Relaxed structures from a DFT study of cyclo[C(CH3)(NCH3)N(CH3)SiH] adsorbed on Co(0001)

They can include metastable forms and reference structures, such as a clean host or a free molecule. Learned potentials proposed many of the starting structures, and made any amorphous part.

A slab (C4Co64H10N2Si, net moment 102.2 μB), relaxed in rev-vdW-DF2 with the first 32 atoms held:
81
Lattice="9.913 0 0 -4.9565 8.5849 0 0 0 25" pbc="T T F"
Co 0 1.431 6
Co 2.478 1.431 6
Co 4.957 1.431 6
Co 7.435 1.431 6
Co -1.239 3.577 6
Co 1.239 3.577 6
Co 3.717 3.577 6
Co 6.196 3.577 6
Co -2.478 5.723 6
Co 0 5.723 6
Co 2.478 5.723 6
Co 4.957 5.723 6
Co -3.717 7.87 6
Co -1.239 7.87 6
Co 1.239 7.87 6
Co 3.717 7.87 6
Co 1.239 0.715 8.001
Co 3.717 0.715 8.001
Co 6.196 0.715 8.001
Co 8.674 0.715 8.001
Co 0 2.862 8.001
Co 2.478 2.862 8.001
Co 4.957 2.862 8.001
Co 7.435 2.862 8.001
Co -1.239 5.008 8.001
Co 1.239 5.008 8.001
Co 3.717 5.008 8.001
Co 6.196 5.008 8.001
Co -2.478 7.154 8.001
Co 0 7.154 8.001
Co 2.478 7.154 8.001
Co 4.957 7.154 8.001
Co 0.024 1.42 10.047
Co 4.974 1.435 10.014
Co 7.449 1.438 10.015
Co 6.19 3.589 10.015
Co -2.481 5.714 10.024
Co 0.008 5.719 10.024
Co 2.486 5.717 10.031
Co 4.961 5.717 10.039
Co -3.711 7.881 10.042
Co -1.234 7.863 10.016
Co 1.25 7.87 10.022
Co 3.723 7.858 10.027
Co 2.472 1.439 10.062
Co -1.235 3.579 10.056
Co 1.239 3.559 10.075
Co 3.69 3.562 10.056
Co 3.772 0.706 11.92
Co 8.663 0.682 11.937
Co 6.217 0.711 11.951
Co -0.05 2.794 12.024
Co 7.364 2.832 11.985
Co 4.955 2.868 11.95
Co 1.262 5.033 11.979
Co 3.725 5.006 11.968
Co 6.2 5.009 11.979
Co -1.217 5.101 12.04
Co -2.471 7.145 11.95
Co 2.493 7.149 11.964
Co 0.028 7.192 11.972
Co 4.97 7.153 11.97
Co 1.292 0.685 12.086
Co 2.454 2.877 12.16
H -0.014 5.788 12.984
N 2.117 1.703 13.689
Si -1.487 3.744 13.753
C 1.402 2.865 13.989
N -0.033 2.631 14.054
H 3.721 0.417 14.189
H 0.096 0.544 14.535
C 3.124 1.227 14.648
H 8.427 1.306 14.835
C -0.399 1.46 14.892
H 2.972 4.077 14.888
H 1.352 4.809 14.905
H 3.814 2.021 14.973
C 1.902 3.863 15.011
H 2.614 0.8 15.531
H -0.12 1.656 15.941
H 1.723 3.482 16.035

A slab (C4Co64H10N2Si, net moment 101.9 μB), relaxed in rev-vdW-DF2 with the first 32 atoms held:
81
Lattice="9.913 0 0 -4.9565 8.5849 0 0 0 25" pbc="T T F"
Co 0 1.431 6
Co 2.478 1.431 6
Co 4.957 1.431 6
Co 7.435 1.431 6
Co -1.239 3.577 6
Co 1.239 3.577 6
Co 3.717 3.577 6
Co 6.196 3.577 6
Co -2.478 5.723 6
Co 0 5.723 6
Co 2.478 5.723 6
Co 4.957 5.723 6
Co -3.717 7.87 6
Co -1.239 7.87 6
Co 1.239 7.87 6
Co 3.717 7.87 6
Co 1.239 0.715 8.001
Co 3.717 0.715 8.001
Co 6.196 0.715 8.001
Co 8.674 0.715 8.001
Co 0 2.862 8.001
Co 2.478 2.862 8.001
Co 4.957 2.862 8.001
Co 7.435 2.862 8.001
Co -1.239 5.008 8.001
Co 1.239 5.008 8.001
Co 3.717 5.008 8.001
Co 6.196 5.008 8.001
Co -2.478 7.154 8.001
Co 0 7.154 8.001
Co 2.478 7.154 8.001
Co 4.957 7.154 8.001
Co -0.028 1.418 10.016
Co 2.498 1.435 9.998
Co 4.952 1.428 10.036
Co -1.241 3.574 10.034
Co 1.238 3.569 10.028
Co 3.717 3.583 10.032
Co 6.198 3.567 10.029
Co -2.48 5.723 10.03
Co -0.001 5.719 10.03
Co 2.481 5.737 10.041
Co 4.96 5.727 10.031
Co -3.716 7.862 10.047
Co -1.241 7.868 10.039
Co 1.248 7.863 10.037
Co 7.45 1.414 10.063
Co 3.727 7.868 10.087
Co 1.254 0.829 11.918
Co 3.694 0.725 11.987
Co 6.149 0.739 11.95
Co -0.015 2.846 11.968
Co 2.472 2.873 11.967
Co 4.95 2.865 11.97
Co 7.439 2.853 11.975
Co -1.223 4.976 11.975
Co 1.237 5.005 11.959
Co 3.715 4.994 11.958
Co 6.207 4.979 11.957
Co 0.014 7.141 11.96
Co 8.664 0.682 12.122
Co -2.39 7.075 12.054
Co 4.948 7.082 12.083
Co 2.431 7.178 12.051
H -2.247 6.871 13.627
N 3.179 8.041 13.639
Si -3.548 8.086 13.605
H 3.18 5.308 14.095
C 4.296 7.2 14.063
H 6.524 0.647 14.337
C 7.36 0.054 14.743
C 3.904 5.875 14.712
H 4.791 5.247 14.878
N 5.297 7.896 14.91
H 7.999 0.729 15.339
H 1.982 7.856 15.398
H 3.41 6.039 15.689
C 5.403 7.767 16.351
H 5.668 6.745 16.676
H -3.723 8.45 16.701
H 4.463 8.053 16.849

A slab (C4Co64H10N2Si, net moment 102.3 μB), relaxed in rev-vdW-DF2 with the first 32 atoms held:
81
Lattice="9.913 0 0 -4.9565 8.5849 0 0 0 25" pbc="T T F"
Co 0 1.431 6
Co 2.478 1.431 6
Co 4.957 1.431 6
Co 7.435 1.431 6
Co -1.239 3.577 6
Co 1.239 3.577 6
Co 3.717 3.577 6
Co 6.196 3.577 6
Co -2.478 5.723 6
Co 0 5.723 6
Co 2.478 5.723 6
Co 4.957 5.723 6
Co -3.717 7.87 6
Co -1.239 7.87 6
Co 1.239 7.87 6
Co 3.717 7.87 6
Co 1.239 0.715 8.001
Co 3.717 0.715 8.001
Co 6.196 0.715 8.001
Co 8.674 0.715 8.001
Co 0 2.862 8.001
Co 2.478 2.862 8.001
Co 4.957 2.862 8.001
Co 7.435 2.862 8.001
Co -1.239 5.008 8.001
Co 1.239 5.008 8.001
Co 3.717 5.008 8.001
Co 6.196 5.008 8.001
Co -2.478 7.154 8.001
Co 0 7.154 8.001
Co 2.478 7.154 8.001
Co 4.957 7.154 8.001
Co 0.008 1.435 10.013
Co 2.482 1.431 10.024
Co 4.955 1.437 10.001
Co 1.238 3.586 10.024
Co 3.714 3.588 10.024
Co -2.49 5.71 10.048
Co 0 5.722 10.023
Co 2.487 5.74 10.047
Co -3.713 7.87 10.029
Co -1.234 7.866 10.023
Co 1.253 7.858 10.017
Co 3.715 7.862 10.032
Co 7.441 1.448 10.075
Co -1.258 3.559 10.065
Co 6.209 3.582 10.077
Co 4.984 5.716 10.059
Co 6.099 0.678 11.947
Co 4.907 2.837 11.938
Co -1.197 5.013 11.944
Co 1.276 0.709 11.986
Co 3.696 0.699 11.951
Co 8.778 0.687 12.017
Co 0.024 2.862 11.967
Co 2.468 2.869 11.951
Co 1.255 5.021 11.957
Co 3.698 5.031 11.959
Co 4.975 7.14 11.972
Co -2.476 7.155 11.957
Co -0.002 7.153 11.959
Co 2.485 7.194 12.04
Co 6.223 5.018 12.12
Co 7.413 2.874 12.232
H 0.023 1.394 12.997
Si 7.386 0.883 13.684
N 6.447 3.887 13.762
H 4.659 2.654 14.045
H -1.216 5.24 14.122
C 7.646 3.346 14.25
C 5.219 3.509 14.496
H 4.551 4.381 14.521
H -0.195 3.879 14.691
C -1.206 4.309 14.721
N 7.548 2.11 14.955
H 5.473 3.19 15.52
H -1.43 4.618 15.762
C 8.22 1.901 16.232
H -0.596 2.005 16.16
H 8 0.879 16.572
H 7.852 2.603 16.997
